Relaxed crystal structures

LuNiIrB2 (I-4m2), relaxed in r2SCAN:
{"group": "I-4m2", "cell": {"a": 3.624, "c": 8.996}, "sites": [["Lu", "2a", 0, 0, 0], ["Ni", "2c", 0, 0.5, 0.25], ["Ir", "2d", 0, 0.5, 0.75], ["B", "4e", 0, 0, 0.386]]}

LuIrB2 (Pnma), relaxed in r2SCAN:
{"group": "Pnma", "cell": {"a": 5.831, "b": 5.289, "c": 6.229}, "sites": [["Lu", "4c", 0.0122, 0.25, 0.6659], ["Ir", "4c", 0.1888, 0.25, 0.1766], ["B", "8d", 0.3664, 0.0894, 0.4667]]}

LuNi2B (P6222), relaxed in r2SCAN:
{"group": "P6_222", "cell": {"a": 4.978, "c": 7.155}, "sites": [["Lu", "3c", 0.5, 0, 0], ["Ni", "6i", 0.1431, 0.2862, 0], ["B", "3d", 0.5, 0, 0.5]]}

Lu3Ni4Ir2B3 (C222), relaxed in r2SCAN:
{"group": "C222", "cell": {"a": 5.094, "b": 9.025, "c": 7.077}, "sites": [["Lu", "2b", 0.5, 0, 0], ["Lu", "4k", 0.25, 0.25, 0.3409], ["Ir", "4g", 0, 0.1448, 0], ["Ni", "8l", 0.2091, 0.9345, 0.3412], ["B", "2c", 0.5, 0, 0.5], ["B", "4k", 0.25, 0.25, 0.8098]]}

Lu3Ni2Ir4B3 (C222), relaxed in r2SCAN:
{"group": "C222", "cell": {"a": 5.341, "b": 8.997, "c": 7.176}, "sites": [["Lu", "2b", 0.5, 0, 0], ["Lu", "4k", 0.25, 0.25, 0.3309], ["Ni", "4g", 0, 0.1337, 0], ["Ir", "8l", 0.2114, 0.9256, 0.3212], ["B", "2c", 0.5, 0, 0.5], ["B", "4k", 0.25, 0.25, 0.8614]]}

Lu3Ni4Ir2B3 (C2), relaxed in r2SCAN:
{"group": "C2", "cell": {"a": 5.135, "b": 8.774, "c": 7.241, "beta": 88.8}, "sites": [["Lu", "2a", 0, 0.5, 0], ["Lu", "4c", 0.2385, 0.2515, 0.3294], ["Ni", "2a", 0, 0.132, 0], ["Ni", "2a", 0, 0.8541, 0], ["Ir", "4c", 0.2047, 0.9292, 0.3322], ["Ni", "4c", 0.7757, 0.0758, 0.3248], ["B", "2b", 0, 0.4939, 0.5], ["B", "4c", 0.2409, 0.2506, 0.8468]]}

Lu3Ni2Ir4B3 (C2), relaxed in r2SCAN:
{"group": "C2", "cell": {"a": 5.218, "b": 9.144, "c": 7.248, "beta": 87.45}, "sites": [["Lu", "2a", 0, 0.5, 0], ["Lu", "4c", 0.2395, 0.2522, 0.3317], ["Ir", "2a", 0, 0.1409, 0], ["Ir", "2a", 0, 0.8542, 0], ["Ir", "4c", 0.1989, 0.9375, 0.3499], ["Ni", "4c", 0.7763, 0.0746, 0.3293], ["B", "2b", 0, 0.4933, 0.5], ["B", "4c", 0.2396, 0.2585, 0.8217]]}

Lu3Ni4Ir2B3 (C2), relaxed in PBE:
{"group": "C2", "cell": {"a": 8.879, "b": 5.153, "c": 7.297, "beta": 86.81}, "sites": [["Lu", "2a", 0, 0.5, 0], ["Lu", "4c", 0.2536, 0.2331, 0.3329], ["Ni", "4c", 0.1388, -0.0059, 0.0164], ["Ir", "4c", 0.9281, 0.199, 0.32], ["Ni", "4c", 0.075, 0.7699, 0.335], ["B", "2b", 0, 0.4843, 0.5], ["B", "4c", 0.2494, 0.2397, 0.8459]]}

LuNiIrB (P3212), relaxed in PBE:
{"group": "P3_212", "cell": {"a": 5.213, "c": 7.283}, "sites": [["Lu", "3a", 0.5061, 0.4939, "2/3"], ["Ni", "3a", 0.1516, 0.8484, "2/3"], ["Ir", "3a", 0.8674, 0.1326, "2/3"], ["B", "3b", 0.5096, 0.4904, "1/6"]]}

LuNiIrB (P3212), relaxed in r2SCAN:
{"group": "P3_212", "cell": {"a": 5.187, "c": 7.199}, "sites": [["Lu", "3a", 0.506, 0.494, "2/3"], ["Ni", "3a", 0.1502, 0.8498, "2/3"], ["Ir", "3a", 0.8684, 0.1316, "2/3"], ["B", "3b", 0.5078, 0.4922, "1/6"]]}

LuNiIrB (C2), relaxed in PBE:
{"group": "C2", "cell": {"a": 5.206, "b": 8.952, "c": 7.385, "beta": 85.96}, "sites": [["Lu", "2a", 0, 0.5, 0], ["Lu", "4c", 0.2361, 0.2439, 0.3292], ["Ni", "2a", 0, 0.1381, 0], ["Ir", "2a", 0, 0.8521, 0], ["Ir", "4c", 0.206, 0.9249, 0.3509], ["Ni", "4c", 0.7777, 0.0669, 0.3192], ["B", "2b", 0, 0.4879, 0.5], ["B", "4c", 0.2484, 0.2486, 0.8325]]}

LuNiIrB (P1), relaxed in r2SCAN:
{"group": "P1", "cell": {"a": 5.156, "b": 5.257, "c": 7.14, "alpha": 89.23, "beta": 88.56, "gamma": 119.96}, "sites": [["Lu", "1a", 0.5, 0, 0], ["Lu", "1a", 0.4942, 0.5099, 0.3405], ["Lu", "1a", -0.0031, 0.4956, 0.6671], ["Ir", "1a", 0.1436, 0.2887, 0.0051], ["Ir", "1a", 0.8545, 0.7144, -0.0116], ["Ir", "1a", 0.1419, 0.8774, 0.3502], ["Ni", "1a", 0.8472, 0.1457, 0.3447], ["Ni", "1a", 0.736, 0.8705, 0.6528], ["Ni", "1a", 0.2743, 0.1368, 0.6777], ["B", "1a", 0.0087, 0.5145, 0.1811], ["B", "1a", 0.4958, -0.0029, 0.5193], ["B", "1a", 0.4978, 0.5096, 0.8119]]}
